Relaxed surfaces of Cs3Ir8O16 (C2/m)

Miller indices refer to the conventional cell with roughly a = 27.3 Å, b = 6.3 Å, c = 5.5 Å, beta = 91.1°. A slab's termination, or an adsorbate's site, needn't be the most stable one. Unless it was free, the lattice is the bulk crystal's, which may come from another functional.

A (10-1) slab (12 Cs, 32 Ir and 64 O atoms), relaxed in r2SCAN:
108
Lattice="6.276 0 0 0 27.9439 0 0 0 28.9868" pbc="T T F"
O 0 11.204 8.391
O 3.138 11.266 8.396
O 1.572 18.3 8.719
O 4.704 18.3 8.719
Ir 1.568 10.397 9.135
Ir 4.708 10.397 9.135
Ir 0 17.416 9.433
Ir 3.138 17.424 9.463
Cs 3.138 20.847 9.729
O 3.138 9.249 9.812
O 0 9.265 9.817
Cs 3.138 6.336 10.049
O 1.558 16.281 10.125
O 4.718 16.281 10.125
Cs 3.138 13.618 10.515
O 3.138 24.649 10.767
O 0 24.744 10.783
O 1.565 3.932 11.138
O 4.711 3.932 11.138
O 1.569 10.853 11.081
O 4.707 10.853 11.081
O 0 17.873 11.356
O 3.138 17.905 11.386
Ir 1.563 23.862 11.528
Ir 4.713 23.862 11.528
Ir 0 9.752 11.781
Ir 3.138 9.76 11.782
Ir 0 2.989 11.852
Ir 3.138 3.032 11.885
Ir 1.572 16.782 12.098
Ir 4.704 16.782 12.098
O 0 22.71 12.213
O 3.138 22.695 12.21
O 1.575 1.861 12.526
O 4.701 1.861 12.526
O 1.584 8.682 12.471
O 4.692 8.682 12.471
O 3.138 15.727 12.82
O 0 15.783 12.824
Cs 0 6.225 12.862
Cs 0 27.099 12.918
Cs 0 19.924 13.33
O 1.583 24.301 13.488
O 4.693 24.301 13.488
O 0 3.424 13.799
O 3.138 3.445 13.813
O 0 10.194 13.762
O 3.138 10.248 13.767
O 1.58 17.312 14.093
O 4.696 17.312 14.093
Ir 0 23.228 14.19
Ir 3.138 23.199 14.187
Ir 1.566 2.321 14.511
Ir 4.71 2.321 14.511
Ir 1.572 9.182 14.476
Ir 4.704 9.182 14.476
Ir 0 16.248 14.8
Ir 3.138 16.218 14.797
O 1.558 22.135 14.894
O 4.718 22.135 14.894
O 0 1.254 15.22
O 3.138 1.309 15.225
O 0 8.058 15.174
O 3.138 8.079 15.188
O 1.555 15.146 15.499
O 4.721 15.146 15.499
Cs 3.138 19.523 15.657
Cs 3.138 5.278 16.125
Cs 3.138 12.347 16.069
O 0 23.719 16.167
O 3.138 23.664 16.163
O 1.554 2.821 16.516
O 4.722 2.821 16.516
O 1.563 9.642 16.461
O 4.713 9.642 16.461
O 3.138 16.736 16.774
O 0 16.752 16.776
Ir 1.566 22.665 16.889
Ir 4.71 22.665 16.889
Ir 0 8.471 17.102
Ir 3.138 8.514 17.135
Ir 0 1.743 17.205
Ir 3.138 1.751 17.205
Ir 1.575 15.585 17.459
Ir 4.701 15.585 17.459
O 0 21.542 17.601
O 3.138 21.574 17.631
O 1.573 7.571 17.849
O 4.703 7.571 17.849
O 1.569 0.65 17.905
O 4.707 0.65 17.905
O 3.138 14.703 18.204
O 0 14.798 18.219
Cs 0 25.829 18.472
Cs 0 5.167 18.938
O 1.58 23.166 18.862
O 4.696 23.166 18.862
O 3.138 2.238 19.17
O 0 2.254 19.174
Cs 0 18.6 19.258
Ir 0 22.023 19.524
Ir 3.138 22.031 19.553
Ir 1.57 1.106 19.852
Ir 4.706 1.106 19.852
O 1.566 21.147 20.268
O 4.71 21.147 20.268
O 0 0.237 20.59
O 3.138 0.298 20.596

A (11-1) slab (15 Cs, 40 Ir and 80 O atoms), relaxed in r2SCAN:
135
Lattice="8.3138 0 0 -2.4972 13.873 0 0 0 36.498" pbc="T T F"
O 2.124 2.731 7.302
Ir 3.702 3.001 8.326
Cs -0.557 5.961 8.323
O 5.454 3.854 8.51
O 7.814 1.961 8.656
Ir 1.302 2.787 9.019
O -1.03 10.894 8.992
O 0.598 8.565 9.059
Ir 2.358 9.534 9.317
O 4.718 1.733 9.452
O 4.095 10.271 9.503
Ir 6.47 2.736 9.809
Cs 5.43 13.002 10.01
O 6.133 8.415 10.054
Ir -0.663 9.578 10.082
Cs 4.203 6.027 10.171
O -0.036 3.694 10.29
O 1.566 1.627 10.643
O 1.136 10.404 10.586
Ir 3.407 2.544 10.837
O 2.93 8.5 10.873
O 5.161 3.443 11.226
Ir 4.773 9.384 11.179
O 6.99 1.763 11.533
O -1.835 10.342 11.585
O -0.027 8.604 11.839
Ir 0.436 2.618 11.961
O 2.265 3.467 12.249
Ir 1.756 9.456 12.251
O 3.564 10.325 12.547
O 3.989 1.646 12.589
O 5.353 8.501 12.913
Ir 5.774 2.583 12.951
O 7.543 3.553 13.327
Cs 1.128 5.949 13.327
Ir -1.184 9.43 13.269
O 1.003 1.719 13.646
O 0.593 10.372 13.64
O 2.369 8.486 13.934
Ir 2.813 2.539 13.994
Cs 2.245 12.914 14.161
O 4.573 3.457 14.342
Ir 4.149 9.402 14.287
Cs 5.832 6.03 14.494
O 6.377 1.63 14.641
O 5.937 10.238 14.664
O -0.566 8.431 14.943
Ir -0.175 2.548 15.031
Ir 1.186 9.398 15.317
O 1.63 3.439 15.41
O 3.396 1.575 15.676
O 2.975 10.288 15.696
Ir 5.177 2.488 16.038
O 4.738 8.405 15.975
Ir 6.54 9.321 16.345
O 6.955 3.44 16.441
O 0.43 1.54 16.672
O -0.003 10.243 16.725
O 1.783 8.44 16.971
Ir 2.21 2.425 17.075
Ir 3.577 9.307 17.372
O 3.989 3.361 17.461
O 5.762 1.541 17.698
O 5.356 10.19 17.751
Cs 2.156 5.856 18.007
O -1.173 8.328 18.008
Ir 7.552 2.362 18.092
Cs -1.336 12.739 18.249
Ir 0.588 9.243 18.406
O 0.998 3.278 18.49
Cs 5.984 5.75 18.491
O 2.784 1.416 18.747
O 2.378 10.065 18.8
O 4.151 8.245 19.037
Ir 4.563 2.299 19.126
Ir 5.929 9.18 19.423
O 6.357 3.166 19.527
O -0.171 1.363 19.773
O -0.604 10.066 19.826
O 1.185 8.166 20.057
Ir 1.599 2.285 20.153
O 3.402 3.201 20.523
Ir 2.962 9.118 20.46
O 5.165 1.318 20.802
O 4.744 10.03 20.822
O 6.51 8.166 21.088
Ir 6.954 2.208 21.181
Ir 0.001 9.058 21.467
O 0.392 3.175 21.555
O 2.202 1.368 21.834
O 1.763 9.976 21.857
Cs 2.308 5.576 22.004
Ir 3.991 2.204 22.211
O 3.567 8.149 22.156
Cs 3.398 12.565 22.337
Ir 5.327 9.067 22.504
O 5.771 3.12 22.564
O 7.547 1.233 22.858
O -1.177 9.887 22.852
Ir 1.01 2.176 23.229
Cs 7.012 5.657 23.171
O 0.596 8.053 23.171
Ir 2.365 9.023 23.547
O 2.786 3.105 23.585
O 4.15 9.96 23.909
O 4.576 1.281 23.951
Ir 6.384 2.15 24.247
O 5.875 8.139 24.249
Ir -0.61 8.987 24.537
O -0.147 3.001 24.659
O 1.661 1.264 24.913
O 1.15 9.843 24.965
Ir 3.367 2.222 25.319
O 2.979 8.163 25.272
O 5.209 3.106 25.625
Ir 4.733 9.062 25.661
O 7.003 1.202 25.911
O -1.74 9.979 25.855
O -0.138 7.911 26.208
Cs 3.937 5.579 26.327
Ir 0.489 2.028 26.416
O 2.007 3.191 26.444
Cs 0.212 12.477 26.488
Ir 1.67 8.87 26.689
O 4.045 1.335 26.995
O 3.422 9.872 27.046
Ir 5.782 2.072 27.181
O 7.542 3.04 27.439
O 0.856 0.711 27.506
Ir -1.476 8.819 27.479
O 0.325 9.645 27.842
O 2.685 7.751 27.988
Cs 0.382 5.645 28.175
Ir 4.438 8.604 28.171
O 6.016 8.875 29.196

A (22-1) slab (12 Cs, 32 Ir and 64 O atoms), relaxed in r2SCAN with the first 45 atoms held:
108
Lattice="12.5822 0 0 -1.7348 13.9888 0 0 0 29.6735" pbc="T T F"
Cs 4.412 5.959 12.746
O -0.026 3.299 13.015
O 3.121 3.327 13
O 6.249 3.304 12.986
O 9.427 3.299 12.986
O 4.543 10.02 13.444
O 1.524 1.296 13.548
O 4.693 1.304 13.543
O 10.978 1.306 13.533
O 1.405 10.134 13.469
O 7.69 10.136 13.459
O 10.858 10.144 13.454
O 7.84 1.42 13.557
O -0.174 8.141 13.987
O 2.955 8.14 14.016
O 6.134 8.136 14.016
O 9.261 8.113 14.002
Cs 7.971 5.481 14.256
Ir -0.038 2.031 14.604
Ir 6.255 2.044 14.605
Ir 9.418 2.047 14.617
Ir 3.109 2.053 14.586
Cs 9.252 12.459 14.837
Ir 1.402 8.886 15.068
Ir 4.548 8.877 15.087
Ir 7.695 8.899 15.07
Ir 10.821 8.882 15.057
Cs -0.314 5.449 15.418
O 1.523 2.794 15.658
O 4.701 2.789 15.658
O 7.831 2.789 15.687
O 10.978 2.817 15.672
O -0.183 9.51 16.116
O 2.964 9.626 16.13
O 6.132 9.634 16.125
O 9.261 9.624 16.14
O -0.033 0.794 16.215
O 6.252 0.796 16.205
O 9.38 0.786 16.22
O 3.114 0.91 16.229
O 1.408 7.626 16.687
O 4.535 7.603 16.674
O 7.682 7.631 16.658
O 10.811 7.631 16.687
Cs 3.245 4.971 16.927
O 7.841 2.447 8.217
O 1.548 2.51 8.235
O 4.694 2.548 8.238
O 10.994 2.512 8.225
Ir -0.021 2.976 9.235
Ir 3.122 2.994 9.23
Ir 6.268 3.033 9.226
Ir 9.421 3.012 9.217
Cs 6.177 13.722 9.488
Cs 8.864 6.63 9.822
O 1.576 3.786 10.295
O 4.675 3.788 10.3
O 7.836 3.847 10.293
O 10.993 3.84 10.292
O 3.104 1.83 10.862
O -0.015 1.852 10.878
O 6.262 1.856 10.851
O 9.427 1.873 10.861
Cs 0.173 6.081 11.296
O 1.403 8.836 11.348
O 7.691 8.811 11.34
O 4.55 8.833 11.369
O 10.841 8.753 11.351
Ir 1.549 2.59 11.939
Ir 4.682 2.569 11.925
Ir 7.839 2.61 11.918
Ir 10.995 2.593 11.927
Ir -0.176 9.34 12.38
Ir 2.971 9.329 12.379
Ir 6.13 9.341 12.382
Ir 9.271 9.282 12.4
Cs 1.342 12.959 12.596
Ir 1.527 1.593 17.283
Ir 4.685 1.609 17.29
Ir 7.831 1.589 17.29
Ir 10.967 1.649 17.268
Cs 4.476 11.93 17.282
Ir 6.109 8.336 17.733
Ir 9.252 8.335 17.746
Ir 2.966 8.353 17.75
Ir -0.182 8.321 17.753
O -0.036 2.145 18.308
O 3.108 2.118 18.287
O 6.254 2.1 18.317
O 9.398 2.18 18.312
Cs 7.514 4.829 18.428
O 1.387 9.06 18.813
O 4.547 9.084 18.814
O 7.677 9.066 18.794
O 10.823 9.06 18.795
O -0.183 7.075 19.361
O 2.967 7.12 19.361
O 6.085 7.142 19.377
O 9.261 7.087 19.373
Cs 11.479 4.239 19.995
Ir 1.384 7.889 20.432
Ir 4.529 7.917 20.44
Ir 7.686 7.945 20.439
Ir 10.82 7.938 20.435
O -0.187 8.361 21.434
O 2.951 8.362 21.428
O 6.108 8.407 21.422
O 9.259 8.42 21.444
